Relaxed structures from a DFT study of the etch step (*Si)GeH2(OH) → *Si(OH) + GeH2(g) (GeH2 leaving) on Si(111), with one H on each top Si atom

They can include metastable forms, forms that only their symmetry keeps from distorting, and reference structures, such as a clean host or a free molecule. Many lattices were held, and may come from another functional. Learned potentials proposed many of the starting structures, and made any amorphous part.

A slab (1 Ge, 20 H, 1 O and 54 Si atoms), relaxed in r2SCAN+rVV10 with the first 27 atoms held:
76
Lattice="11.531 0 0 -5.7655 9.9861 0 0 0 25" pbc="T T F"
H 1.922 1.11 6
H 5.765 1.11 6
H 9.609 1.11 6
H 0 4.438 6
H 3.844 4.438 6
H 7.687 4.438 6
H -1.922 7.767 6
H 1.922 7.767 6
H 5.766 7.767 6
Si 1.922 1.11 7.496
Si 5.765 1.11 7.496
Si 9.609 1.11 7.496
Si 0 4.438 7.496
Si 3.844 4.438 7.496
Si 7.687 4.438 7.496
Si -1.922 7.767 7.496
Si 1.922 7.767 7.496
Si 5.766 7.767 7.496
Si 0 0 8.28
Si 3.844 0 8.28
Si 7.687 0 8.28
Si -1.922 3.329 8.28
Si 1.922 3.329 8.28
Si 5.766 3.329 8.28
Si -3.844 6.657 8.28
Si 0 6.657 8.28
Si 3.844 6.657 8.28
Si 0 -0.001 10.628
Si 3.842 0 10.628
Si 7.688 -0.001 10.629
Si 1.922 3.328 10.629
Si 5.763 3.326 10.629
Si 9.609 3.326 10.629
Si -0.002 6.658 10.626
Si 3.844 6.658 10.628
Si 7.686 6.655 10.623
Si 0.001 2.217 11.417
Si 3.841 2.217 11.42
Si 7.686 2.218 11.416
Si -1.923 5.546 11.409
Si 1.921 5.549 11.409
Si 5.766 5.546 11.407
Si -3.843 8.872 11.409
Si -0.001 8.877 11.411
Si 3.845 8.877 11.417
Si 0.006 2.212 13.769
Si 3.84 2.22 13.774
Si 7.687 2.217 13.769
Si -1.923 5.551 13.758
Si 1.929 5.551 13.758
Si 5.77 5.551 13.756
Si -3.843 8.878 13.756
Si -0.002 8.878 13.76
Si 3.845 8.878 13.768
Si 1.924 1.101 14.541
Si 5.764 1.109 14.529
Si 9.612 1.111 14.53
Si 0.002 4.439 14.508
Si 3.852 4.444 14.527
Si 7.69 4.439 14.521
Si -1.922 7.768 14.521
Si 1.921 7.771 14.523
Si 5.771 7.768 14.52
H 1.912 1.067 16.031
H 5.765 1.099 16.024
H 9.615 1.115 16.026
H 7.692 4.448 16.017
H -0.02 4.455 16.009
H -1.921 7.764 16.016
H 1.913 7.773 16.018
H 5.778 7.763 16.016
Ge 3.767 4.474 16.914
H 1.574 3.739 17.143
O 2.426 3.401 17.441
H 3.508 5.89 17.452
H 4.991 3.866 17.594

A slab (1 Ge, 20 H, 1 O and 54 Si atoms), relaxed in r2SCAN+rVV10 with the first 27 atoms held:
76
Lattice="11.531 0 0 -5.7655 9.9861 0 0 0 25" pbc="T T F"
H 1.922 1.11 6
H 5.765 1.11 6
H 9.609 1.11 6
H 0 4.438 6
H 3.844 4.438 6
H 7.687 4.438 6
H -1.922 7.767 6
H 1.922 7.767 6
H 5.766 7.767 6
Si 1.922 1.11 7.496
Si 5.765 1.11 7.496
Si 9.609 1.11 7.496
Si 0 4.438 7.496
Si 3.844 4.438 7.496
Si 7.687 4.438 7.496
Si -1.922 7.767 7.496
Si 1.922 7.767 7.496
Si 5.766 7.767 7.496
Si 0 0 8.28
Si 3.844 0 8.28
Si 7.687 0 8.28
Si -1.922 3.329 8.28
Si 1.922 3.329 8.28
Si 5.766 3.329 8.28
Si -3.844 6.657 8.28
Si 0 6.657 8.28
Si 3.844 6.657 8.28
Si 0.003 0 10.627
Si 3.844 0.004 10.63
Si 7.69 0.005 10.629
Si 1.926 3.32 10.628
Si 5.768 3.329 10.637
Si 9.606 3.324 10.629
Si -0.006 6.662 10.611
Si 3.855 6.658 10.628
Si 7.684 6.657 10.629
Si 0.001 2.218 11.414
Si 3.85 2.221 11.438
Si 7.686 2.219 11.437
Si -1.919 5.548 11.392
Si 5.769 5.544 11.44
Si 1.92 5.55 11.364
Si -3.841 8.877 11.417
Si 0.002 8.874 11.398
Si 3.846 8.878 11.411
Si -1.923 5.55 13.73
Si 1.895 5.559 13.695
Si -0.004 8.877 13.739
Si 0.003 2.215 13.765
Si 3.854 2.206 13.807
Si 7.686 2.218 13.798
Si 5.775 5.545 13.81
Si -3.84 8.876 13.768
Si 3.851 8.876 13.76
Si 1.918 1.105 14.542
Si 9.615 1.105 14.534
Si -0.005 4.443 14.497
Si 7.716 4.441 14.548
Si 3.799 4.453 14.476
Si -1.915 7.76 14.512
Si 1.919 7.766 14.491
Si 5.768 7.774 14.541
Si 5.777 1.085 14.56
H 5.784 0.963 16.042
H 1.897 1.095 16.036
H 9.636 1.09 16.029
H 0.017 4.473 15.993
H 7.841 4.496 16.029
H -1.902 7.745 16.007
H 1.918 7.723 15.99
H 5.762 7.801 16.034
O 3.57 4.512 16.181
H 3.081 5.268 16.531
Ge 5.238 3.846 17.307
H 5.642 5.351 17.611
H 4.338 3.711 18.598
